Relaxed structures from a DFT study of an adlayer of CN on Si-terminated IrSi(011) (axes b < a < c)

They can include metastable forms and reference structures, such as a clean host or a free molecule. Learned potentials proposed many of the starting structures, and made any amorphous part.

A slab (C20Ir48N20Si48), relaxed in rev-vdW-DF2 with the first 48 atoms held:
136
Lattice="13.176 0 0 -5.5698 11.9409 0 0 0 25" pbc="T T F"
Si 6.923 2.416 6
Si -0.296 2.818 6
Si 2.237 5.401 6
Si 8.194 5.803 6
Si -2.449 8.386 6
Si 3.507 8.788 6
Si 6.04 11.371 6
Si -1.179 11.774 6
Ir 0.398 0.6 6.788
Ir 4.62 2.107 6.788
Ir 8.888 3.585 6.788
Ir -0.066 5.092 6.788
Ir 4.201 6.571 6.788
Ir 8.423 8.078 6.788
Ir -0.485 9.556 6.788
Ir 3.737 11.063 6.788
Ir 6.696 0.194 7.05
Ir 10.963 1.672 7.05
Ir 2.009 3.179 7.05
Ir 6.277 4.657 7.05
Ir -2.677 6.164 7.05
Ir 1.59 7.643 7.05
Ir 5.812 9.15 7.05
Ir -3.096 10.628 7.05
Si 2.703 0.961 7.837
Si 8.66 1.364 7.837
Si 11.193 3.947 7.837
Si 3.973 4.349 7.837
Si 6.506 6.932 7.837
Si -0.713 7.334 7.837
Si 1.82 9.917 7.837
Si 7.777 10.319 7.837
Si 12.434 0.724 8.916
Si 5.215 1.126 8.916
Si 7.747 3.709 8.916
Si 0.528 4.111 8.916
Si 3.061 6.694 8.916
Si 9.018 7.096 8.916
Si -1.625 9.68 8.916
Si 4.331 10.082 8.916
Ir 10.131 0.415 9.704
Ir 1.222 1.894 9.704
Ir 5.444 3.401 9.704
Ir 9.712 4.879 9.704
Ir 0.758 6.386 9.704
Ir 5.025 7.864 9.704
Ir -3.929 9.371 9.704
Ir 0.339 10.849 9.704
Ir 3.329 0.002 10.001
Ir 7.503 1.496 9.962
Ir -1.357 2.987 10.001
Ir 2.817 4.481 9.961
Ir 7.133 5.973 10.001
Ir -1.87 7.466 9.961
Ir 2.446 8.958 10.001
Ir 6.62 10.451 9.961
Si 9.528 2.637 10.634
Si 4.841 5.622 10.634
Si 0.155 8.607 10.634
Si -4.532 11.593 10.634
Si 3.469 2.301 10.686
Si -1.217 5.287 10.686
Si 7.272 8.272 10.686
Si 2.586 11.257 10.686
Si 0.02 1.912 11.829
Si 5.87 2.273 11.833
Si 8.51 4.897 11.829
Si 1.184 5.259 11.833
Si 3.823 7.882 11.829
Si -3.503 8.244 11.833
Si -0.863 10.868 11.829
Si 4.987 11.229 11.833
Ir 10.838 1.61 12.504
Ir 6.152 4.595 12.505
Ir 1.466 7.581 12.505
Ir -3.221 10.566 12.504
Ir 6.631 0.088 12.637
Ir 8.157 2.57 12.601
Ir 1.944 3.073 12.637
Ir 3.471 5.555 12.6
Ir -2.742 6.059 12.637
Ir -1.216 8.54 12.6
Ir 5.747 9.044 12.637
Ir 7.274 11.525 12.6
Ir 3.944 1.071 12.719
Ir -0.742 4.056 12.719
Ir 7.748 7.041 12.719
Ir 3.061 10.026 12.719
Si 8.911 0.452 13.619
Si 1.662 0.78 13.617
Si 4.225 3.437 13.619
Si 10.151 3.765 13.617
Si -0.461 6.422 13.619
Si 5.465 6.75 13.617
Si 8.028 9.407 13.618
Si 0.779 9.735 13.617
C 12.056 0.441 14.162
C 7.369 3.426 14.162
C 2.683 6.411 14.163
C -2.004 9.397 14.162
C 6.576 0.583 14.54
C 1.89 3.568 14.54
C -2.796 6.554 14.54
C 5.693 9.539 14.54
C 3.978 0.802 14.691
N 11.424 1.315 14.684
C -0.708 3.787 14.69
N 6.738 4.3 14.684
C 7.782 6.772 14.691
N 2.051 7.285 14.684
C 3.095 9.758 14.691
N -2.636 10.27 14.684
N 1.218 0.807 15.269
N 9.708 3.793 15.269
N 5.021 6.778 15.269
N 0.334 9.763 15.27
C 9.228 0.456 15.425
C 4.542 3.44 15.425
C -0.144 6.426 15.425
C 8.345 9.411 15.424
N 6.63 0.997 15.633
N 1.944 3.983 15.633
N -2.742 6.969 15.632
N 5.747 9.953 15.633
N 3.937 0.586 15.841
N -0.748 3.571 15.841
N 7.741 6.556 15.841
N 3.054 9.542 15.841
C 0.912 0.823 16.424
C 9.403 3.809 16.424
C 4.716 6.793 16.424
C 0.029 9.778 16.424
N 9.441 0.505 16.571
N 4.755 3.488 16.571
N 0.068 6.474 16.57
N 8.558 9.46 16.57

A slab (C20Ir48N20Si48), relaxed in rev-vdW-DF2 with the first 48 atoms held:
136
Lattice="13.176 0 0 -5.5698 11.9409 0 0 0 25" pbc="T T F"
Si 6.923 2.416 6
Si -0.296 2.818 6
Si 2.237 5.401 6
Si 8.194 5.803 6
Si -2.449 8.386 6
Si 3.507 8.788 6
Si 6.04 11.371 6
Si -1.179 11.774 6
Ir 0.398 0.6 6.788
Ir 4.62 2.107 6.788
Ir 8.888 3.585 6.788
Ir -0.066 5.092 6.788
Ir 4.201 6.571 6.788
Ir 8.423 8.078 6.788
Ir -0.485 9.556 6.788
Ir 3.737 11.063 6.788
Ir 6.696 0.194 7.05
Ir 10.963 1.672 7.05
Ir 2.009 3.179 7.05
Ir 6.277 4.657 7.05
Ir -2.677 6.164 7.05
Ir 1.59 7.643 7.05
Ir 5.812 9.15 7.05
Ir -3.096 10.628 7.05
Si 2.703 0.961 7.837
Si 8.66 1.364 7.837
Si 11.193 3.947 7.837
Si 3.973 4.349 7.837
Si 6.506 6.932 7.837
Si -0.713 7.334 7.837
Si 1.82 9.917 7.837
Si 7.777 10.319 7.837
Si 12.434 0.724 8.916
Si 5.215 1.126 8.916
Si 7.747 3.709 8.916
Si 0.528 4.111 8.916
Si 3.061 6.694 8.916
Si 9.018 7.096 8.916
Si -1.625 9.68 8.916
Si 4.331 10.082 8.916
Ir 10.131 0.415 9.704
Ir 1.222 1.894 9.704
Ir 5.444 3.401 9.704
Ir 9.712 4.879 9.704
Ir 0.758 6.386 9.704
Ir 5.025 7.864 9.704
Ir -3.929 9.371 9.704
Ir 0.339 10.849 9.704
Ir 7.476 1.477 9.867
Ir 2.794 4.455 9.884
Ir -1.89 7.426 9.875
Ir 6.595 10.419 9.862
Ir 11.79 2.948 9.976
Ir 7.094 5.93 9.998
Ir 2.398 8.914 9.998
Ir -2.278 11.899 10.002
Si 9.481 2.62 10.643
Si 3.524 2.284 10.667
Si -1.134 5.241 10.694
Si 4.795 5.583 10.664
Si 7.347 8.24 10.661
Si 0.096 8.553 10.69
Si 2.629 11.25 10.655
Si -4.596 11.571 10.672
Si 0.003 1.921 11.833
Si 8.444 4.891 11.819
Si 1.281 5.349 11.84
Si 3.702 7.787 11.792
Si -3.41 8.335 11.801
Si -0.901 10.798 11.798
Si 4.999 11.32 11.828
Si 5.893 2.376 11.876
Ir 5.729 9.003 12.303
Ir 6.721 0.088 12.397
Ir 2.04 3.068 12.424
Ir -2.726 6.046 12.36
Ir 10.919 1.592 12.553
Ir 8.317 2.692 12.602
Ir 6.216 4.593 12.642
Ir 3.097 9.928 12.641
Ir 4.008 0.965 12.662
Ir 3.658 5.657 12.655
Ir -0.99 8.668 12.71
Ir 7.488 11.675 12.675
Ir 7.822 7.157 12.827
Ir -3.181 10.47 12.839
Ir -0.645 4.155 12.871
Ir 1.494 7.503 12.909
Si 1.719 0.864 13.615
Si 10.186 3.843 13.572
Si 5.493 6.883 13.586
Si 0.827 9.871 13.625
C 6.411 9.762 13.884
C 7.567 0.726 14.006
C -2.052 6.699 14
C 2.78 3.561 14.115
Si 0.176 5.992 14.25
Si 8.598 9.05 14.182
C 10.851 1.061 14.343
C 6.061 4.156 14.448
C 3.605 10.181 14.444
C 4.547 1.189 14.457
C -0.438 3.249 14.643
C 8.115 6.275 14.597
C -2.27 10.377 14.562
C 2.217 7.597 14.721
N 7.157 10.133 14.769
N -1.277 6.99 14.882
N 7.989 0.866 15.121
N 3.201 3.676 15.229
N 5.394 7.157 15.284
C 9.844 3.688 15.379
C 0.852 10.244 15.435
N 10.712 0.759 15.489
C 1.747 0.962 15.452
N 4.802 1.472 15.592
N 5.875 3.92 15.608
N -1.766 10.356 15.621
N 3.844 10.469 15.577
N -0.353 2.735 15.69
N 8.273 5.798 15.653
N 2.586 7.712 15.827
C 0.819 5.468 15.893
C 9.143 8.599 15.876
Si 9.22 0.168 16.152
Si 4.5 3.065 16.218
N 9.557 3.189 16.393
C 5.437 7.317 16.462
N 1.161 10.671 16.473
N 1.993 0.996 16.59
N 1.191 5.15 16.948
N -3.801 8.393 16.998
C 9.007 0.383 17.92
C 4.241 3.205 17.986
N 8.888 0.51 19.069
N 4.12 3.303 19.138

A slab (C20Ir48N20Si48), relaxed in rev-vdW-DF2 with the first 48 atoms held:
136
Lattice="13.176 0 0 -5.5698 11.9409 0 0 0 25" pbc="T T F"
Si 6.923 2.416 6
Si -0.296 2.818 6
Si 2.237 5.401 6
Si 8.194 5.803 6
Si -2.449 8.386 6
Si 3.507 8.788 6
Si 6.04 11.371 6
Si -1.179 11.774 6
Ir 0.398 0.6 6.788
Ir 4.62 2.107 6.788
Ir 8.888 3.585 6.788
Ir -0.066 5.092 6.788
Ir 4.201 6.571 6.788
Ir 8.423 8.078 6.788
Ir -0.485 9.556 6.788
Ir 3.737 11.063 6.788
Ir 6.696 0.194 7.05
Ir 10.963 1.672 7.05
Ir 2.009 3.179 7.05
Ir 6.277 4.657 7.05
Ir -2.677 6.164 7.05
Ir 1.59 7.643 7.05
Ir 5.812 9.15 7.05
Ir -3.096 10.628 7.05
Si 2.703 0.961 7.837
Si 8.66 1.364 7.837
Si 11.193 3.947 7.837
Si 3.973 4.349 7.837
Si 6.506 6.932 7.837
Si -0.713 7.334 7.837
Si 1.82 9.917 7.837
Si 7.777 10.319 7.837
Si 12.434 0.724 8.916
Si 5.215 1.126 8.916
Si 7.747 3.709 8.916
Si 0.528 4.111 8.916
Si 3.061 6.694 8.916
Si 9.018 7.096 8.916
Si -1.625 9.68 8.916
Si 4.331 10.082 8.916
Ir 10.131 0.415 9.704
Ir 1.222 1.894 9.704
Ir 5.444 3.401 9.704
Ir 9.712 4.879 9.704
Ir 0.758 6.386 9.704
Ir 5.025 7.864 9.704
Ir -3.929 9.371 9.704
Ir 0.339 10.849 9.704
Ir 7.485 1.468 9.872
Ir 2.798 4.453 9.872
Ir -1.889 7.438 9.872
Ir 6.601 10.424 9.871
Ir 11.768 2.947 10.027
Ir 7.081 5.931 10.025
Ir 2.394 8.915 10.024
Ir -2.292 11.902 10.026
Si 3.554 2.269 10.667
Si 9.457 2.609 10.738
Si -1.133 5.255 10.667
Si 4.771 5.593 10.739
Si 7.357 8.238 10.668
Si 0.084 8.578 10.741
Si 2.67 11.223 10.667
Si -4.604 11.564 10.742
Si -0.059 1.949 11.813
Si 6.001 2.374 11.793
Si 8.428 4.934 11.812
Si 1.315 5.36 11.794
Si 3.739 7.918 11.811
Si -3.371 8.345 11.793
Si -0.942 10.904 11.811
Si 5.117 11.329 11.792
Ir 6.664 0.074 12.318
Ir 1.977 3.058 12.318
Ir -2.712 6.043 12.316
Ir 5.776 9.027 12.315
Ir 8.501 2.86 12.835
Ir 3.819 5.846 12.838
Ir -0.866 8.833 12.841
Ir 7.62 11.818 12.84
Ir 4.073 1.184 12.852
Ir 10.846 1.487 12.9
Ir -0.613 4.172 12.852
Ir 6.157 4.471 12.905
Ir 7.875 7.162 12.858
Ir 1.468 7.452 12.913
Ir 3.188 10.142 12.855
Ir -3.214 10.442 12.904
Si 1.89 0.905 13.805
Si 10.379 3.883 13.804
Si 5.692 6.875 13.809
Si 1.007 9.862 13.81
C 7.237 0.65 14.006
C 2.549 3.626 14.009
C -2.147 6.607 14.01
C 6.349 9.616 13.999
Si 9.488 0.132 14.392
C 11.948 0.958 14.427
Si 4.804 3.115 14.401
C 7.262 3.925 14.424
Si 0.112 6.113 14.42
C 2.575 6.892 14.426
Si 8.597 9.096 14.395
C -2.118 9.884 14.425
C 4.633 0.505 14.638
C -0.042 3.529 14.648
C 8.442 6.484 14.643
C 3.748 9.454 14.638
N 7.934 0.921 14.945
N 7.044 9.902 14.934
N 3.245 3.888 14.95
N -1.458 6.869 14.955
N 12.479 0.605 15.423
N 7.792 3.555 15.415
N 3.109 6.51 15.411
N -1.583 9.499 15.408
C 1.955 0.946 15.628
C 10.443 3.909 15.627
C 5.76 6.905 15.632
C 1.072 9.893 15.633
N 5.029 0.162 15.685
N 0.359 3.2 15.698
N 8.843 6.146 15.689
N 4.146 9.11 15.684
C 5.335 2.853 16.134
C -4.064 8.845 16.134
C 4.448 11.804 16.124
C 0.642 5.886 16.159
N 2.177 0.803 16.764
N 10.664 3.748 16.761
N 5.985 6.749 16.766
N 1.292 9.736 16.768
N 5.485 2.875 17.289
N 0.792 5.931 17.314
N -3.918 8.876 17.29
N 4.597 11.821 17.28

A slab (C21Ir48N21Si48), relaxed in rev-vdW-DF2 with the first 48 atoms held:
138
Lattice="13.176 0 0 -5.5698 11.9409 0 0 0 25" pbc="T T F"
Si 6.923 2.416 6
Si -0.296 2.818 6
Si 2.237 5.401 6
Si 8.194 5.803 6
Si -2.449 8.386 6
Si 3.507 8.788 6
Si 6.04 11.371 6
Si -1.179 11.774 6
Ir 0.398 0.6 6.788
Ir 4.62 2.107 6.788
Ir 8.888 3.585 6.788
Ir -0.066 5.092 6.788
Ir 4.201 6.571 6.788
Ir 8.423 8.078 6.788
Ir -0.485 9.556 6.788
Ir 3.737 11.063 6.788
Ir 6.696 0.194 7.05
Ir 10.963 1.672 7.05
Ir 2.009 3.179 7.05
Ir 6.277 4.657 7.05
Ir -2.677 6.164 7.05
Ir 1.59 7.643 7.05
Ir 5.812 9.15 7.05
Ir -3.096 10.628 7.05
Si 2.703 0.961 7.837
Si 8.66 1.364 7.837
Si 11.193 3.947 7.837
Si 3.973 4.349 7.837
Si 6.506 6.932 7.837
Si -0.713 7.334 7.837
Si 1.82 9.917 7.837
Si 7.777 10.319 7.837
Si 12.434 0.724 8.916
Si 5.215 1.126 8.916
Si 7.747 3.709 8.916
Si 0.528 4.111 8.916
Si 3.061 6.694 8.916
Si 9.018 7.096 8.916
Si -1.625 9.68 8.916
Si 4.331 10.082 8.916
Ir 10.131 0.415 9.704
Ir 1.222 1.894 9.704
Ir 5.444 3.401 9.704
Ir 9.712 4.879 9.704
Ir 0.758 6.386 9.704
Ir 5.025 7.864 9.704
Ir -3.929 9.371 9.704
Ir 0.339 10.849 9.704
Ir -1.371 2.948 9.879
Ir 7.143 5.948 9.899
Ir 6.617 10.421 9.937
Ir -2.275 11.901 9.939
Ir 7.501 1.488 9.955
Ir 2.798 4.455 9.955
Ir -1.849 7.44 10.001
Ir 2.418 8.925 9.985
Si 3.397 2.316 10.672
Si 9.487 2.647 10.722
Si 4.813 5.636 10.653
Si 7.309 8.238 10.65
Si 0.113 8.634 10.716
Si 2.599 11.248 10.692
Si -4.581 11.613 10.682
Si -1.278 5.229 10.78
Si 3.723 7.719 11.731
Si 5.912 2.202 11.818
Si 1.344 5.075 11.799
Si -3.345 8.155 11.771
Si -0.992 10.806 11.762
Si 5.066 11.142 11.755
Si 8.744 4.79 11.889
Si 0.279 1.79 12
Ir 6.243 4.511 12.223
Ir 10.925 1.548 12.287
Ir 1.37 7.447 12.425
Ir 5.77 8.731 12.441
Ir -3.3 10.476 12.39
Ir 3.94 1.096 12.506
Ir 8.004 6.941 12.48
Ir 1.049 11.883 12.458
Ir -0.55 3.979 12.645
Ir 3.249 9.989 12.55
Ir 3.568 5.527 12.726
Ir 7.208 11.367 12.72
Ir -1.22 8.568 12.86
Ir 8.234 2.61 12.959
Ir 1.773 2.674 13.685
Ir 10.401 5.855 13.659
C 6.269 5.315 13.921
Si -0.379 6.552 13.981
Si 4.888 7.182 14.018
C 1.633 8.49 13.985
C 10.87 2.108 14.059
Si 0.179 10.38 14.068
N 3.783 1.914 14.247
Si 7.053 9.447 14.231
C -3.475 10.994 14.202
Si 7.975 0.628 14.276
C 0.188 4.785 14.323
C 3.661 11.213 14.348
C 12.598 0.136 14.435
C 6.856 2.743 14.413
C 8.339 8.102 14.417
C 3.385 4.872 14.527
N 9.005 7.105 14.455
Si 9.434 3.878 14.612
N 4.332 10.263 14.619
N 6.133 6.119 14.814
C -1.786 8.708 14.777
N 1.407 9.305 14.852
N 10.687 2.696 15.107
N 0.919 4.116 15.079
C 3.176 1.88 15.291
N 6.073 2.774 15.287
N -3.577 11.498 15.293
N 12.794 0.698 15.481
Si 1.338 1.184 15.494
C -2.084 5.525 15.474
C -0.552 11.193 15.546
C 4.012 7.705 15.556
N 3.315 4.786 15.726
C 0.314 6.848 15.772
N -2.088 8.751 15.909
C 6.706 9.621 16.028
C 7.785 0.635 16.107
C 8.524 4.345 16.139
N -0.896 11.815 16.467
N -1.835 5.332 16.604
N 0.988 6.332 16.591
N 3.496 7.912 16.578
Si 1.981 4.889 16.836
C 1.283 2.209 17.088
N 7.963 4.75 17.075
N 6.6 9.743 17.181
N 7.899 0.601 17.267
N 1.289 3.311 17.478
C 2.825 5.31 18.41
N 3.342 5.524 19.428

A slab (C21Ir48N21Si48), relaxed in rev-vdW-DF2 with the first 48 atoms held:
138
Lattice="13.176 0 0 -5.5698 11.9409 0 0 0 25" pbc="T T F"
Si 6.923 2.416 6
Si -0.296 2.818 6
Si 2.237 5.401 6
Si 8.194 5.803 6
Si -2.449 8.386 6
Si 3.507 8.788 6
Si 6.04 11.371 6
Si -1.179 11.774 6
Ir 0.398 0.6 6.788
Ir 4.62 2.107 6.788
Ir 8.888 3.585 6.788
Ir -0.066 5.092 6.788
Ir 4.201 6.571 6.788
Ir 8.423 8.078 6.788
Ir -0.485 9.556 6.788
Ir 3.737 11.063 6.788
Ir 6.696 0.194 7.05
Ir 10.963 1.672 7.05
Ir 2.009 3.179 7.05
Ir 6.277 4.657 7.05
Ir -2.677 6.164 7.05
Ir 1.59 7.643 7.05
Ir 5.812 9.15 7.05
Ir -3.096 10.628 7.05
Si 2.703 0.961 7.837
Si 8.66 1.364 7.837
Si 11.193 3.947 7.837
Si 3.973 4.349 7.837
Si 6.506 6.932 7.837
Si -0.713 7.334 7.837
Si 1.82 9.917 7.837
Si 7.777 10.319 7.837
Si 12.434 0.724 8.916
Si 5.215 1.126 8.916
Si 7.747 3.709 8.916
Si 0.528 4.111 8.916
Si 3.061 6.694 8.916
Si 9.018 7.096 8.916
Si -1.625 9.68 8.916
Si 4.331 10.082 8.916
Ir 10.131 0.415 9.704
Ir 1.222 1.894 9.704
Ir 5.444 3.401 9.704
Ir 9.712 4.879 9.704
Ir 0.758 6.386 9.704
Ir 5.025 7.864 9.704
Ir -3.929 9.371 9.704
Ir 0.339 10.849 9.704
Ir 7.496 1.463 9.938
Ir 7.138 5.94 9.896
Ir 6.623 10.428 9.943
Ir -2.265 11.907 9.926
Ir 11.787 2.972 9.975
Ir 2.815 4.471 9.961
Ir -1.867 7.439 9.961
Ir 2.437 8.949 9.953
Si 7.316 8.244 10.625
Si 3.47 2.301 10.668
Si 9.446 2.633 10.744
Si 4.798 5.639 10.698
Si 0.094 8.618 10.709
Si 2.639 11.24 10.706
Si -4.612 11.627 10.737
Si -1.297 5.303 10.751
Si -0.057 1.866 11.803
Si 5.995 2.188 11.786
Si 1.248 5.133 11.812
Si 3.778 7.797 11.776
Si -3.307 8.133 11.764
Si -0.917 10.73 11.786
Si 5.191 11.153 11.806
Si 8.772 4.768 11.913
Ir 6.237 4.531 12.237
Ir 1.438 7.445 12.287
Ir -3.251 10.453 12.302
Ir 10.822 1.518 12.383
Ir 8.003 6.943 12.433
Ir 4.106 1.003 12.459
Ir 1.959 2.888 12.522
Ir 5.85 8.778 12.472
Ir 1.113 11.815 12.494
Ir -0.719 4.101 12.612
Ir 3.325 10.034 12.583
Ir 3.557 5.592 12.915
Ir 8.222 2.62 13.022
Ir -1.151 8.561 13.003
Ir 7.372 11.593 12.984
Ir 10.219 5.794 13.713
C 6.257 5.33 13.935
C 1.646 8.333 13.927
C -3.293 11.189 14.038
Si 4.971 7.26 14.148
C 10.784 2.033 14.188
Si 0.311 10.292 14.183
Si 7.953 0.631 14.342
Si 1.174 1.346 14.254
Si 3.353 3.63 14.345
C 8.328 8.168 14.317
C 4.374 2.095 14.353
N 8.8 7.066 14.433
Si 7.073 9.567 14.352
C 3.638 11.229 14.421
N 4.764 0.979 14.541
C 6.989 2.934 14.547
N 0.057 4.064 14.594
C -0.057 5.25 14.553
C 2.609 5.874 14.626
N 4.333 10.276 14.605
C -2.149 8.861 14.701
Si 9.402 3.865 14.77
Si -0.758 6.952 14.773
N 1.652 9.203 14.761
C 6.613 11.767 14.828
N 2.237 0.046 14.941
N 6.166 6.102 14.86
N 10.659 2.673 15.204
N 6.295 3.129 15.474
C -2.251 5.781 15.592
N 2.044 6.01 15.645
C 4.235 7.88 15.711
N -2.716 9.004 15.72
C -0.339 10.767 15.83
N 11.752 0 15.906
C 0.563 1.965 15.875
C 6.892 9.261 16.149
C 7.693 0.689 16.154
C 3.195 3.599 16.168
C 8.612 4.306 16.366
C -0.087 7.598 16.35
N 3.853 8.246 16.749
N -2.115 5.706 16.763
N -0.68 11.068 16.902
N 0.311 2.321 16.955
N 7.793 0.727 17.315
N 3.308 3.489 17.323
N 6.999 8.959 17.271
N 8.173 4.711 17.365
N 0.285 8.032 17.364
